Relaxed structures: bilayer Nb3TeI7

The layers stand free in vacuum.

One layer alone (7 I, 3 Nb and 1 Te atoms), relaxed in r2SCAN+rVV10:
11
Lattice="7.6651 0 0 -3.8325 6.6382 0 0 0 25.92" pbc="T T F"
Te 0 0 14.485
I 3.833 0.023 15.037
I 1.936 3.307 15.037
I 5.729 3.307 15.037
Nb 0 1.754 16.563
Nb -2.313 5.761 16.563
Nb 2.313 5.761 16.563
I 0 4.425 18.042
I 1.932 1.116 18.423
I 5.733 1.116 18.423
I 3.833 4.407 18.423
